Relaxed crystal structures

PbGeTe2 (R-3m), relaxed in r2SCAN+rVV10:
{"group": "R-3m", "cell": {"a": 4.383, "c": 21.791}, "sites": [["Pb", "3a", 0, 0, 0], ["Ge", "3b", 0, 0, 0.5], ["Te", "6c", 0, 0, 0.2413]]}

NaSbTe2 (R-3m), relaxed in PBEsol:
{"group": "R-3m", "cell": {"a": 4.357, "c": 22.532}, "sites": [["Na", "3a", 0, 0, 0], ["Sb", "3b", 0, 0, 0.5], ["Te", "6c", 0, 0, 0.2438]]}

BaSnTe2 (R-3m), relaxed in PBEsol:
{"group": "R-3m", "cell": {"a": 4.668, "c": 23.257}, "sites": [["Ba", "3a", 0, 0, 0], ["Sn", "3b", 0, 0, 0.5], ["Te", "6c", 0, 0, 0.2422]]}
